Relaxed point defects in FeGeSi30 (P1)

Each is one defect in a periodic cell, named by the atoms that it adds and removes. Nearby atoms may have rearranged, and its site needn't be the most stable one. Unless it was free, the lattice is the bulk crystal's, which may come from another functional.

Al in place of one Si atom (AlFe2Ge2Si59, charge +1, atomic moments summing to 2.2 μB), loosely relaxed in r2SCAN:
64
Lattice="5.1526 -2.0226 -8.5232 5.155 -8.7595 -0.0009 -12.0228 -8.759 -0.0014" pbc="T T T"
Fe 1.425 -11.598 -8.499
Fe -6.863 -10.78 -8.518
Al 2.348 -9.163 -8.498
Si 2.526 -14.349 -8.005
Si -5.239 -12.257 -8.046
Si 3.587 -12.199 -7.967
Si 5.98 -5.725 -7.997
Si -4.298 -15.974 -7.467
Si -1.775 -9.302 -7.475
Si -0.872 -7.133 -7.481
Si 6.883 -9.411 -7.442
Ge -0.824 -13.043 -6.954
Si 8.672 -10.897 -7.002
Si 0.011 -10.711 -6.897
Ge 2.594 -4.376 -6.934
Si -0.025 -16.826 -6.409
Si 0.866 -14.633 -6.377
Si 3.405 -8.173 -6.392
Si 4.29 -5.969 -6.403
Si -4.335 -11.756 -5.912
Si -3.472 -9.579 -5.86
Si 4.341 -11.757 -5.794
Si 5.181 -9.579 -5.799
Si -3.442 -15.457 -5.34
Si -2.614 -13.245 -5.339
Si 0.01 -6.726 -5.333
Si 0.869 -4.55 -5.286
Si -1.738 -16.994 -4.811
Si -7.735 -10.43 -4.821
Si 0.89 -10.393 -4.745
Si 1.747 -8.221 -4.741
Si -6.021 -11.941 -4.301
Si 2.584 -11.946 -4.257
Si 5.144 -5.393 -4.264
Si -3.431 -5.379 -4.243
Si -2.542 -9.061 -3.758
Si -5.141 -15.637 -3.721
Si 6.044 -9.08 -3.671
Si -1.693 -6.883 -3.732
Si -1.742 -12.776 -3.212
Si -0.874 -10.601 -3.194
Si 1.702 -4.062 -3.152
Si 2.573 -1.864 -3.198
Si -0.026 -14.288 -2.684
Si -6.057 -7.693 -2.679
Si 3.448 -5.556 -2.653
Si 2.621 -7.746 -2.607
Si -4.305 -9.177 -2.205
Si -5.16 -11.419 -2.139
Si -1.696 -2.711 -2.11
Si 4.345 -9.259 -2.023
Si -4.312 -15.146 -1.581
Si -3.45 -12.941 -1.602
Si -0.914 -6.517 -1.555
Si -0.044 -4.295 -1.571
Si -8.611 -10.096 -1.073
Si 0.08 -10.129 -1.096
Si -7.75 -7.902 -1.069
Si 0.889 -7.926 -1.055
Si -6.885 -11.619 -0.56
Si -7.729 -13.82 -0.524
Si -4.323 -5.155 -0.539
Si -3.417 -2.981 -0.547
Si -6.053 -15.417 -0.005

Al in place of one Si atom (AlFe2Ge2Si59, atomic moments summing to 2.8 μB), loosely relaxed in r2SCAN:
64
Lattice="5.1526 -2.0226 -8.5232 5.155 -8.7595 -0.0009 -12.0228 -8.759 -0.0014" pbc="T T T"
Al 2.394 -9.035 -8.467
Si 2.532 -14.363 -8.003
Si -5.241 -12.256 -8.045
Si 5.972 -5.725 -8
Si 3.553 -12.216 -7.943
Si -4.3 -15.968 -7.469
Si -1.75 -9.333 -7.495
Si -0.88 -7.147 -7.479
Si 6.875 -9.406 -7.437
Si 8.667 -10.896 -7.009
Ge -0.815 -13.03 -6.949
Ge 2.595 -4.381 -6.936
Si 0.043 -10.714 -6.848
Si -0.021 -16.829 -6.413
Si 0.866 -14.634 -6.383
Si 3.397 -8.173 -6.37
Si 4.288 -5.982 -6.393
Si -4.331 -11.76 -5.914
Si -3.452 -9.581 -5.905
Si 4.321 -11.754 -5.785
Si 5.181 -9.577 -5.783
Si -3.441 -15.456 -5.344
Si -2.606 -13.25 -5.343
Si 0.008 -6.722 -5.332
Si 0.862 -4.539 -5.288
Si -1.736 -16.994 -4.819
Si -7.732 -10.433 -4.831
Si 0.866 -10.394 -4.699
Si 1.742 -8.222 -4.721
Si -6.03 -11.964 -4.309
Si 5.142 -5.405 -4.27
Si 2.568 -11.951 -4.241
Si -3.431 -5.392 -4.245
Si -2.559 -9.087 -3.799
Si -5.134 -15.643 -3.718
Si 6.045 -9.081 -3.66
Si -1.696 -6.905 -3.74
Si -1.741 -12.786 -3.207
Si -0.889 -10.601 -3.164
Si 1.698 -4.061 -3.153
Si 2.579 -1.868 -3.206
Si -0.023 -14.304 -2.682
Si -6.033 -7.723 -2.698
Si 2.617 -7.736 -2.593
Si 3.45 -5.547 -2.645
Si -4.286 -9.223 -2.252
Si -5.161 -11.428 -2.179
Si -1.698 -2.718 -2.103
Si 4.336 -9.262 -2.022
Si -4.299 -15.157 -1.578
Si -3.455 -12.946 -1.603
Si -0.926 -6.517 -1.564
Si -0.045 -4.306 -1.574
Si -8.609 -10.106 -1.077
Si 0.043 -10.118 -1.064
Si -7.726 -7.919 -1.088
Si 0.88 -7.92 -1.049
Si -6.864 -11.611 -0.566
Si -3.436 -2.963 -0.551
Si -7.718 -13.811 -0.519
Si -4.334 -5.138 -0.538
Si -6.049 -15.421 -0.004
Fe -3.712 -9.42 -0.007
Fe 0.002 -0.001 -0.002

Al in place of one Si atom (AlFe2Ge2Si59, charge -1), loosely relaxed in r2SCAN:
64
Lattice="5.1526 -2.0226 -8.5232 5.155 -8.7595 -0.0009 -12.0228 -8.759 -0.0014" pbc="T T T"
Si -0.892 -17.442 -8.52
Fe 1.391 -11.718 -8.451
Al 2.29 -9.36 -8.5
Si 2.52 -14.265 -8.013
Si -5.238 -12.25 -8.037
Si 3.518 -12.052 -8.016
Si 5.981 -5.726 -7.997
Si -4.293 -15.977 -7.465
Si -1.754 -9.296 -7.458
Si -0.901 -7.096 -7.502
Si 6.881 -9.415 -7.444
Ge -0.807 -12.998 -6.969
Si 8.675 -10.9 -7.006
Si 0.111 -10.672 -7.002
Ge 2.601 -4.389 -6.948
Si 3.378 -8.215 -6.454
Si -0.016 -16.823 -6.4
Si 0.865 -14.615 -6.388
Si 4.282 -6.001 -6.406
Si -4.329 -11.748 -5.903
Si 4.334 -11.756 -5.827
Si -3.455 -9.568 -5.849
Si 5.177 -9.573 -5.792
Si -3.426 -15.455 -5.336
Si -2.595 -13.236 -5.343
Si 0.004 -6.717 -5.349
Si 0.862 -4.537 -5.297
Si -1.725 -16.992 -4.791
Si -7.737 -10.429 -4.82
Si 0.861 -10.388 -4.784
Si 1.748 -8.221 -4.765
Si -6.021 -11.94 -4.287
Si 2.572 -11.933 -4.279
Si 5.148 -5.401 -4.275
Si 1.721 -14.136 -4.247
Si -5.131 -15.633 -3.714
Si -2.59 -9.06 -3.716
Si 6.042 -9.077 -3.665
Si -1.693 -6.892 -3.739
Si -1.739 -12.756 -3.203
Si -0.871 -10.574 -3.197
Si 1.692 -4.071 -3.151
Si 2.57 -1.867 -3.189
Si -0.03 -14.282 -2.674
Si -6.013 -7.716 -2.665
Si 3.451 -5.554 -2.655
Si 2.618 -7.743 -2.625
Si -5.146 -11.372 -2.137
Si -1.7 -2.733 -2.118
Si 4.33 -9.269 -2.024
Si -4.242 -9.135 -2.022
Si -4.3 -15.132 -1.574
Si -3.458 -12.912 -1.594
Si -0.057 -4.332 -1.565
Si -0.969 -6.555 -1.531
Si -8.602 -10.085 -1.063
Si 0.08 -10.144 -1.082
Si -7.731 -7.883 -1.064
Si 0.89 -7.928 -1.068
Si -6.873 -11.617 -0.563
Si -3.429 -3.009 -0.561
Si -7.72 -13.822 -0.525
Si -4.295 -5.225 -0.518
Fe -12.018 -8.758 -0.002

One interstitial H atom (Fe2Ge2HSi60, charge +1), loosely relaxed in r2SCAN:
65
Lattice="5.1526 -2.0226 -8.5232 5.155 -8.7595 -0.0009 -12.0228 -8.759 -0.0014" pbc="T T T"
H 3.13 -10.441 -8.265
Si 2.531 -14.487 -8.016
Si 3.387 -12.286 -8.041
Si -5.231 -12.247 -8.048
Si 6.001 -5.711 -8.007
Si -1.724 -9.41 -7.475
Si 6.872 -9.422 -7.473
Si -0.877 -7.222 -7.47
Si 7.725 -7.233 -7.479
Ge -0.854 -13.139 -6.971
Si 0.066 -10.887 -6.998
Si 8.663 -10.899 -7.018
Ge 2.589 -4.372 -6.954
Si 0.863 -14.691 -6.401
Si -5.171 -8.121 -6.413
Si 3.419 -8.106 -6.407
Si 4.315 -5.924 -6.404
Si -4.323 -11.79 -5.903
Si 4.285 -11.802 -5.888
Si 5.144 -9.616 -5.867
Si -3.444 -9.618 -5.848
Si -3.434 -15.504 -5.346
Si -2.613 -13.299 -5.341
Si -0.007 -6.742 -5.337
Si 0.839 -4.553 -5.329
Si -7.735 -10.447 -4.834
Si 0.88 -10.442 -4.822
Si -6.869 -8.27 -4.797
Si 1.719 -8.254 -4.793
Si -6.025 -11.963 -4.3
Si 2.576 -11.974 -4.291
Si -3.442 -5.406 -4.268
Si 5.153 -5.409 -4.261
Si -5.149 -15.685 -3.749
Si -2.565 -9.096 -3.719
Si 5.995 -9.105 -3.724
Si -1.719 -6.908 -3.736
Si -1.741 -12.813 -3.218
Si -0.867 -10.632 -3.231
Si 1.705 -4.053 -3.206
Si 2.556 -1.861 -3.236
Si -0.019 -14.328 -2.691
Si 2.581 -7.76 -2.65
Si -6.022 -7.748 -2.654
Si 3.424 -5.572 -2.681
Si -5.16 -11.473 -2.146
Si -4.286 -9.263 -2.078
Si -1.711 -2.704 -2.146
Si 4.318 -9.258 -2.047
Si -4.318 -15.196 -1.609
Si -3.455 -12.999 -1.619
Si -0.879 -6.42 -1.599
Si -0.007 -4.228 -1.603
Si -8.621 -10.119 -1.1
Si 0.004 -10.136 -1.1
Si -7.746 -7.937 -1.074
Si 0.847 -7.932 -1.074
Si -6.902 -11.659 -0.591
Si -4.335 -5.095 -0.553
Si -3.436 -2.919 -0.577
Si -7.74 -13.856 -0.55
Si -6.051 -15.436 -0.018
Fe -3.437 -8.811 -0.021
Fe 5.153 -8.767 -0.014
Si -2.639 -6.686 -0.017

One interstitial H atom (Fe2Ge2HSi60, charge -1), loosely relaxed in r2SCAN:
65
Lattice="5.1526 -2.0226 -8.5232 5.155 -8.7595 -0.0009 -12.0228 -8.759 -0.0014" pbc="T T T"
Si -0.916 -17.474 -8.523
Fe 1.638 -10.898 -8.356
Si 3.417 -12.268 -8.106
Si 2.584 -14.481 -8.013
Si -5.244 -12.269 -8.039
Si 5.977 -5.735 -8.014
Si 6.859 -9.446 -7.474
Si -0.885 -7.263 -7.475
Si 7.703 -7.251 -7.474
Si -1.87 -9.405 -7.399
Ge -0.872 -13.129 -6.966
Si 8.657 -10.918 -7.012
Si -0.094 -10.832 -7
Ge 2.576 -4.398 -6.968
Si -0.079 -16.852 -6.379
Si 0.869 -14.679 -6.413
Si 3.399 -8.15 -6.443
Si 4.291 -5.959 -6.404
Si -4.35 -11.796 -5.887
Si 4.282 -11.835 -5.931
Si 5.129 -9.643 -5.863
Si -3.544 -9.593 -5.792
Si -3.485 -15.508 -5.327
Si -2.632 -13.315 -5.332
Si -0.018 -6.774 -5.336
Si 0.824 -4.578 -5.332
Si 0.846 -10.458 -4.856
Si -1.769 -17.012 -4.761
Si -7.745 -10.456 -4.825
Si 1.718 -8.282 -4.799
Si -6.036 -11.976 -4.269
Si 2.563 -11.987 -4.329
Si -3.453 -5.427 -4.262
Si 5.125 -5.417 -4.264
Si -5.192 -15.69 -3.729
Si -2.626 -9.126 -3.662
Si 5.983 -9.127 -3.721
Si -1.73 -6.949 -3.728
Si -1.745 -12.832 -3.208
Si -0.877 -10.64 -3.24
Si 1.69 -4.087 -3.203
Si 2.542 -1.888 -3.227
Si 2.574 -7.786 -2.656
Si -5.183 -5.597 -2.667
Si 3.409 -5.595 -2.676
Si -6.002 -7.803 -2.63
Si -1.722 -2.743 -2.167
Si -5.15 -11.446 -2.133
Si 4.308 -9.29 -2.042
Si -4.246 -9.24 -1.917
Si -4.332 -15.203 -1.597
Si -3.463 -13.001 -1.597
Si -0.916 -6.476 -1.571
Si -0.033 -4.279 -1.61
Si 0.024 -10.17 -1.113
Si -8.632 -10.133 -1.091
Si 0.841 -7.961 -1.082
Si -7.761 -7.941 -1.056
Si -6.904 -11.676 -0.587
Si -3.447 -2.941 -0.6
Si -7.755 -13.869 -0.545
Si -4.289 -5.136 -0.535
H -4.684 -7.945 -0.023
Si -2.689 -6.803 -0.015
Fe -0.013 -0.029 -0.01

One interstitial H atom (Fe2Ge2HSi60, atomic moments summing to 1.1 μB), relaxed in r2SCAN:
65
Lattice="5.1526 -2.0226 -8.5232 5.155 -8.7595 -0.0009 -12.0228 -8.759 -0.0014" pbc="T T T"
Fe 1.807 -10.828 -8.512
H 3.281 -10.467 -8.247
Si 2.539 -14.463 -8.016
Si 3.485 -12.29 -8.035
Si -5.234 -12.241 -8.043
Si 5.997 -5.705 -8.012
Si -1.76 -9.408 -7.452
Si 6.866 -9.428 -7.479
Si -0.881 -7.222 -7.478
Si 7.71 -7.235 -7.479
Si 0.023 -10.895 -7.085
Ge -0.888 -13.129 -6.96
Si 8.658 -10.902 -7.022
Ge 2.585 -4.382 -6.962
Si -0.027 -16.867 -6.401
Si 0.853 -14.673 -6.407
Si 3.429 -8.1 -6.413
Si 4.317 -5.92 -6.401
Si -4.337 -11.777 -5.894
Si 4.319 -11.821 -5.872
Si 5.146 -9.62 -5.862
Si -3.463 -9.6 -5.815
Si -3.458 -15.504 -5.345
Si -2.639 -13.303 -5.335
Si -0.011 -6.752 -5.339
Si 0.855 -4.569 -5.312
Si 0.863 -10.454 -4.894
Si -1.74 -17.017 -4.802
Si -7.741 -10.443 -4.839
Si 1.718 -8.269 -4.807
Si -6.037 -11.959 -4.292
Si 2.568 -11.97 -4.31
Si -3.448 -5.407 -4.269
Si 5.151 -5.406 -4.267
Si -5.162 -15.681 -3.742
Si -2.604 -9.098 -3.657
Si 5.994 -9.106 -3.721
Si -1.725 -6.918 -3.733
Si -0.865 -10.627 -3.258
Si -1.75 -12.809 -3.218
Si 1.73 -4.06 -3.2
Si 2.557 -1.861 -3.235
Si -0.031 -14.33 -2.689
Si -6.046 -7.755 -2.661
Si 2.58 -7.768 -2.665
Si 3.433 -5.583 -2.679
Si -1.7 -2.715 -2.164
Si -5.185 -11.461 -2.148
Si 4.314 -9.262 -2.049
Si -4.345 -9.248 -2.007
Si -4.33 -15.182 -1.606
Si -3.468 -12.978 -1.612
Si -0.863 -6.412 -1.606
Si 0.009 -4.226 -1.616
Si 0.049 -10.16 -1.131
Si -8.626 -10.112 -1.097
Si -7.765 -7.92 -1.067
Si 0.853 -7.941 -1.085
Si -6.917 -11.668 -0.583
Si -4.321 -5.113 -0.554
Si -3.417 -2.936 -0.595
Si -7.749 -13.865 -0.544
Si -6.055 -15.435 -0.008
Fe 5.147 -8.766 -0.016
Si -2.602 -6.662 -0.016

One interstitial Zn atom (Fe2Ge2Si60Zn, charge +2), relaxed in r2SCAN:
65
Lattice="5.1526 -2.0226 -8.5232 5.155 -8.7595 -0.0009 -12.0228 -8.759 -0.0014" pbc="T T T"
Si -0.897 -17.468 -8.51
Fe -6.855 -10.808 -8.501
Fe 1.721 -10.799 -8.505
Si -5.117 -12.228 -8.109
Si 2.568 -14.473 -7.984
Si 3.368 -12.256 -8.025
Si 6.008 -5.728 -8.016
Si -1.707 -9.416 -7.454
Si 6.779 -9.355 -7.47
Si -0.861 -7.229 -7.455
Si -4.281 -15.978 -7.446
Si 8.586 -10.795 -7.052
Si 0.075 -10.892 -6.989
Ge -0.842 -13.121 -6.932
Ge 2.508 -4.371 -6.948
Zn 5.121 -3.665 -6.48
Si 0.878 -14.68 -6.387
Si 3.369 -8.186 -6.395
Si -5.159 -8.111 -6.392
Si 4.264 -6.001 -6.391
Si -4.261 -11.782 -5.879
Si 4.258 -11.795 -5.88
Si -3.427 -9.593 -5.84
Si 5.126 -9.623 -5.812
Si -3.429 -15.506 -5.313
Si -2.586 -13.323 -5.304
Si -0.015 -6.751 -5.315
Si 0.796 -4.552 -5.289
Si -7.746 -10.407 -4.809
Si 0.852 -10.449 -4.807
Si 1.7 -8.266 -4.755
Si -6.848 -8.245 -4.776
Si 2.561 -11.962 -4.276
Si -5.984 -11.933 -4.21
Si -3.438 -5.402 -4.249
Si 5.149 -5.412 -4.237
Si -5.142 -15.677 -3.723
Si -2.58 -9.101 -3.695
Si 6 -9.091 -3.688
Si -1.726 -6.916 -3.726
Si -1.726 -12.816 -3.186
Si -0.878 -10.625 -3.213
Si 1.688 -4.057 -3.184
Si 2.542 -1.873 -3.223
Si -0.004 -14.325 -2.67
Si 3.411 -5.563 -2.661
Si -5.988 -7.752 -2.638
Si 2.583 -7.753 -2.628
Si 3.429 -11.455 -2.132
Si -5.102 -11.444 -2.063
Si 4.316 -9.258 -2.011
Si -4.25 -9.233 -2.019
Si -4.311 -15.2 -1.583
Si -3.427 -13.008 -1.576
Si -0.893 -6.427 -1.591
Si -0.036 -4.228 -1.598
Si -8.521 -10.117 -1.147
Si -0.034 -10.117 -1.082
Si -7.714 -7.915 -1.063
Si 0.831 -7.929 -1.076
Si 1.685 -11.66 -0.59
Si -7.74 -13.86 -0.536
Si -6.864 -11.681 -0.547
Si -4.315 -5.093 -0.532
Si -2.636 -6.686 -0.021

One interstitial Zn atom (Fe2Ge2Si60Zn), loosely relaxed in r2SCAN:
65
Lattice="5.1526 -2.0226 -8.5232 5.155 -8.7595 -0.0009 -12.0228 -8.759 -0.0014" pbc="T T T"
Fe 5.147 -2.06 -8.459
Si 2.557 -14.465 -8.013
Si -5.191 -12.275 -8.027
Si 3.378 -12.25 -8.026
Si 6.036 -5.729 -7.994
Si -1.708 -9.422 -7.461
Si -0.879 -7.222 -7.488
Si -4.279 -16.008 -7.448
Si 6.751 -9.454 -7.322
Si 0.092 -10.893 -7.005
Si 8.609 -10.88 -6.971
Ge -0.834 -13.122 -6.941
Ge 2.598 -4.366 -6.945
Si 0.88 -14.693 -6.397
Si -5.154 -8.126 -6.407
Si 3.37 -8.078 -6.397
Si 4.325 -5.922 -6.394
Si -4.283 -11.819 -5.893
Si 4.261 -11.794 -5.871
Si -3.429 -9.629 -5.848
Si 5.021 -9.584 -5.76
Si -3.404 -15.522 -5.312
Si -2.584 -13.317 -5.313
Si -0.072 -6.7 -5.35
Si 0.837 -4.537 -5.32
Si 1.616 -8.228 -4.859
Si -7.714 -10.454 -4.82
Si 0.856 -10.442 -4.822
Si -6.839 -8.277 -4.775
Si -6.84 -14.178 -4.261
Si 1.698 -14.153 -4.25
Si -6 -11.971 -4.295
Si 2.567 -11.961 -4.264
Si -5.128 -15.694 -3.721
Si -2.579 -9.097 -3.71
Si 6.005 -9.11 -3.672
Si -1.739 -6.902 -3.722
Si -1.73 -12.809 -3.187
Si -0.869 -10.618 -3.219
Si 1.716 -4.062 -3.189
Si 2.58 -1.869 -3.217
Si 2.568 -7.824 -2.765
Si -0.018 -14.323 -2.664
Si 3.451 -5.582 -2.674
Si -5.998 -7.757 -2.635
Si -5.139 -11.444 -2.154
Si -1.7 -2.697 -2.127
Si 4.332 -9.256 -2
Si -4.253 -9.246 -2.033
Si -4.311 -15.175 -1.581
Si -3.459 -12.979 -1.602
Si -0.86 -6.424 -1.593
Si 0.004 -4.23 -1.583
Si -8.608 -10.087 -1.085
Si -0.011 -10.139 -1.078
Si -7.739 -7.91 -1.065
Si 0.851 -7.949 -1.055
Si -6.864 -11.54 -0.587
Si -3.436 -2.909 -0.566
Si -7.641 -13.736 -0.525
Zn 3.439 -7.286 -0.497
Si -4.297 -5.094 -0.539
Si -6.057 -15.438 -0.004
Fe -3.415 -8.771 -0.001
Si -2.607 -6.681 -0.011

One interstitial Zn atom (Fe2Ge2Si60Zn, charge +1, atomic moments summing to 0.7 μB), loosely relaxed in r2SCAN:
65
Lattice="5.1526 -2.0226 -8.5232 5.155 -8.7595 -0.0009 -12.0228 -8.759 -0.0014" pbc="T T T"
Si -0.879 -17.474 -8.512
Fe -6.834 -10.84 -8.465
Fe 1.728 -10.792 -8.523
Si 2.558 -14.464 -8.007
Si -5.159 -12.297 -8.022
Si 3.369 -12.247 -8.028
Si 6.006 -5.726 -8.001
Si -1.713 -9.419 -7.457
Si -0.878 -7.225 -7.481
Si -4.29 -15.99 -7.444
Si 6.769 -9.441 -7.352
Si 0.084 -10.889 -7.005
Si 8.645 -10.899 -6.972
Ge 2.584 -4.373 -6.952
Ge -0.836 -13.118 -6.932
Si 0.882 -14.686 -6.393
Si -5.157 -8.115 -6.389
Si 3.388 -8.086 -6.41
Si 4.315 -5.92 -6.39
Si -4.296 -11.798 -5.88
Si 4.26 -11.797 -5.875
Si -3.431 -9.617 -5.843
Si 5.046 -9.597 -5.764
Si -3.411 -15.511 -5.311
Si -2.593 -13.308 -5.316
Si -0.051 -6.711 -5.346
Si 0.833 -4.538 -5.321
Si 1.644 -8.248 -4.86
Si 0.853 -10.45 -4.821
Si -7.715 -10.438 -4.811
Si -6.847 -8.264 -4.769
Si -6.848 -14.17 -4.261
Si -6.01 -11.965 -4.286
Si 2.564 -11.963 -4.269
Si -3.451 -5.398 -4.248
Si -5.136 -15.682 -3.725
Si -2.58 -9.095 -3.706
Si 6.011 -9.098 -3.674
Si -1.73 -6.909 -3.728
Si -1.732 -12.81 -3.191
Si -0.874 -10.619 -3.221
Si 1.702 -4.053 -3.192
Si 2.575 -1.866 -3.218
Si -0.016 -14.325 -2.667
Si 2.559 -7.808 -2.748
Si 3.438 -5.569 -2.682
Si -5.998 -7.753 -2.632
Si -5.129 -11.445 -2.154
Si -1.719 -2.705 -2.126
Si 4.34 -9.274 -1.998
Si -4.256 -9.244 -2.035
Si -4.308 -15.18 -1.59
Si -3.452 -12.983 -1.597
Si -0.874 -6.42 -1.597
Si -0.009 -4.23 -1.592
Si -8.598 -10.095 -1.093
Si -0.021 -10.14 -1.08
Si -7.733 -7.914 -1.06
Si 0.835 -7.947 -1.06
Si -6.846 -11.557 -0.58
Si -3.452 -2.912 -0.568
Si -7.667 -13.743 -0.53
Zn 3.465 -7.29 -0.498
Si -4.307 -5.097 -0.539
Si -2.614 -6.681 -0.014

One interstitial Mg atom (Fe2Ge2MgSi60, charge +2), loosely relaxed in r2SCAN:
65
Lattice="5.1526 -2.0226 -8.5232 5.155 -8.7595 -0.0009 -12.0228 -8.759 -0.0014" pbc="T T T"
Si -0.91 -17.462 -8.523
Mg 0.86 -12.913 -8.516
Si 2.608 -8.563 -8.517
Fe 5.148 -2.038 -8.518
Si -5.237 -12.262 -8.044
Si 3.397 -12.187 -8.023
Si 5.992 -5.722 -7.998
Si 2.67 -14.55 -7.947
Si -1.739 -9.445 -7.462
Si 6.869 -9.423 -7.456
Si 7.714 -7.234 -7.462
Si -0.793 -7.302 -7.423
Si 8.654 -10.901 -7.009
Si 0.113 -10.831 -6.99
Ge 2.578 -4.373 -6.94
Ge -0.973 -13.138 -6.82
Si -5.182 -8.131 -6.403
Si 3.434 -8.122 -6.352
Si 4.303 -5.924 -6.397
Si 0.876 -14.711 -6.347
Si -4.34 -11.779 -5.909
Si 4.281 -11.786 -5.862
Si -3.448 -9.614 -5.842
Si 5.164 -9.615 -5.831
Si -3.466 -15.534 -5.32
Si 0.017 -6.746 -5.296
Si 0.83 -4.548 -5.319
Si -2.713 -13.322 -5.234
Si -7.764 -10.429 -4.832
Si 0.878 -10.442 -4.794
Si -6.876 -8.262 -4.782
Si 1.731 -8.261 -4.749
Si -6.084 -11.985 -4.371
Si 2.578 -11.962 -4.268
Si 5.133 -5.432 -4.25
Si -3.427 -5.395 -4.231
Si -5.167 -15.689 -3.717
Si -2.572 -9.107 -3.72
Si 5.997 -9.109 -3.687
Si -1.719 -6.924 -3.73
Si -1.724 -12.802 -3.176
Si -0.868 -10.619 -3.219
Si 1.698 -4.053 -3.197
Si 2.553 -1.866 -3.22
Si -5.172 -5.577 -2.673
Si 3.412 -5.57 -2.666
Si -6.029 -7.754 -2.647
Si 2.597 -7.764 -2.619
Si -5.207 -11.48 -2.261
Si -4.25 -9.192 -2.056
Si -1.721 -2.706 -2.123
Si 4.321 -9.268 -2.022
Si -4.33 -15.202 -1.58
Si -3.444 -13.012 -1.596
Si -0.845 -6.441 -1.613
Si -0.013 -4.225 -1.594
Si -8.631 -10.107 -1.093
Si -0.015 -10.117 -1.092
Si -7.745 -7.931 -1.066
Si 0.865 -7.936 -1.055
Si -6.932 -11.657 -0.576
Si 1.701 -11.652 -0.563
Si -4.312 -5.085 -0.551
Si -7.748 -13.865 -0.532
Fe -3.379 -8.634 -0.01

One interstitial Mg atom (Fe2Ge2MgSi60), loosely relaxed in r2SCAN:
65
Lattice="5.1526 -2.0226 -8.5232 5.155 -8.7595 -0.0009 -12.0228 -8.759 -0.0014" pbc="T T T"
Si -0.863 -17.628 -8.495
Fe 5.096 -2.174 -8.273
Si -5.12 -12.214 -8.143
Si 2.56 -14.464 -8.018
Si 3.37 -12.246 -8.033
Si 6.029 -5.664 -8.021
Si -1.707 -9.417 -7.468
Si -0.875 -7.22 -7.48
Si -4.303 -15.954 -7.448
Si 6.66 -9.389 -7.309
Si 0.089 -10.889 -7.01
Ge -0.826 -13.123 -6.948
Si 8.47 -10.839 -6.907
Ge 2.564 -4.363 -6.943
Si 0.883 -14.692 -6.402
Si -5.151 -8.122 -6.413
Si 3.359 -8.049 -6.397
Si 4.326 -5.889 -6.408
Si -4.294 -11.797 -5.942
Si 4.253 -11.783 -5.876
Si -3.425 -9.618 -5.847
Si 4.989 -9.563 -5.729
Si -3.416 -15.507 -5.314
Si -2.598 -13.304 -5.335
Si -0.074 -6.705 -5.329
Si 0.817 -4.539 -5.315
Si -7.721 -10.436 -4.817
Si 0.858 -10.442 -4.827
Si -6.842 -8.263 -4.788
Si 1.626 -8.227 -4.84
Si -6.844 -14.166 -4.268
Si 1.704 -14.15 -4.259
Si -5.999 -11.962 -4.328
Si 2.566 -11.956 -4.265
Si -5.136 -15.689 -3.718
Si -2.574 -9.1 -3.711
Si -1.751 -6.904 -3.722
Si 6.003 -9.109 -3.644
Si -1.725 -12.818 -3.206
Si -0.869 -10.624 -3.225
Si 1.706 -4.054 -3.193
Si 2.591 -1.869 -3.222
Si 2.598 -7.848 -2.754
Si -0.008 -14.321 -2.678
Si -5.983 -7.752 -2.652
Si 3.443 -5.568 -2.683
Si -5.101 -11.463 -2.189
Si -1.701 -2.692 -2.129
Si -4.248 -9.252 -2.043
Si 4.441 -9.305 -1.879
Si -4.312 -15.202 -1.572
Si -3.439 -13.008 -1.612
Si -0.881 -6.421 -1.597
Si -0.008 -4.233 -1.59
Si -8.521 -10.124 -1.119
Si -0.019 -10.138 -1.085
Si -7.71 -7.92 -1.08
Si 0.82 -7.942 -1.065
Si -6.801 -11.587 -0.607
Si -3.442 -2.904 -0.572
Si -7.604 -13.765 -0.523
Mg 3.447 -7.3 -0.464
Si -4.305 -5.087 -0.544
Fe -3.423 -8.768 -0.007
Si -2.62 -6.675 -0.007

One interstitial Mg atom (Fe2Ge2MgSi60, charge +1, atomic moments summing to 0.8 μB), relaxed in r2SCAN:
65
Lattice="5.1526 -2.0226 -8.5232 5.155 -8.7595 -0.0009 -12.0228 -8.759 -0.0014" pbc="T T T"
Si -0.849 -17.522 -8.497
Fe -6.842 -10.89 -8.401
Si -5.102 -12.284 -8.067
Si 2.56 -14.465 -8.009
Si 3.365 -12.247 -8.03
Si 6.002 -5.697 -8.009
Si -1.713 -9.416 -7.46
Si -0.876 -7.223 -7.475
Si -4.304 -15.961 -7.436
Si 6.722 -9.42 -7.33
Si 0.081 -10.889 -7.006
Ge -0.832 -13.118 -6.933
Si 8.583 -10.888 -6.935
Ge 2.566 -4.373 -6.942
Si 0.883 -14.684 -6.396
Si -5.152 -8.112 -6.384
Si 3.386 -8.075 -6.411
Si 4.313 -5.905 -6.395
Si -4.298 -11.789 -5.895
Si 4.254 -11.796 -5.877
Si -3.426 -9.613 -5.84
Si 5.029 -9.592 -5.751
Si -3.42 -15.499 -5.306
Si -2.596 -13.301 -5.321
Si -0.055 -6.713 -5.335
Si 0.819 -4.541 -5.315
Si 1.644 -8.251 -4.863
Si 0.853 -10.453 -4.824
Si -7.722 -10.433 -4.803
Si -6.854 -8.258 -4.776
Si -6.849 -14.161 -4.267
Si -6.01 -11.957 -4.299
Si 2.56 -11.966 -4.273
Si -3.447 -5.401 -4.253
Si -5.145 -15.681 -3.719
Si -2.575 -9.098 -3.706
Si 6.01 -9.101 -3.666
Si -1.736 -6.911 -3.726
Si -1.724 -12.817 -3.197
Si -0.873 -10.624 -3.223
Si 1.693 -4.047 -3.193
Si 2.578 -1.866 -3.214
Si 2.555 -7.816 -2.765
Si -0.008 -14.326 -2.673
Si 3.434 -5.553 -2.694
Si -5.992 -7.753 -2.642
Si -5.103 -11.453 -2.174
Si -1.724 -2.713 -2.131
Si 4.373 -9.307 -1.973
Si -4.252 -9.245 -2.041
Si -4.301 -15.189 -1.587
Si -3.438 -12.993 -1.601
Si -0.885 -6.421 -1.597
Si -0.015 -4.233 -1.591
Si -8.548 -10.114 -1.109
Si -0.026 -10.144 -1.083
Si -7.72 -7.919 -1.067
Si 0.813 -7.948 -1.064
Si -6.805 -11.57 -0.592
Si -3.454 -2.908 -0.566
Si -7.651 -13.729 -0.527
Mg 3.458 -7.287 -0.499
Si -4.311 -5.092 -0.54
Fe -3.428 -8.767 -0.002
Si -2.621 -6.675 -0.012
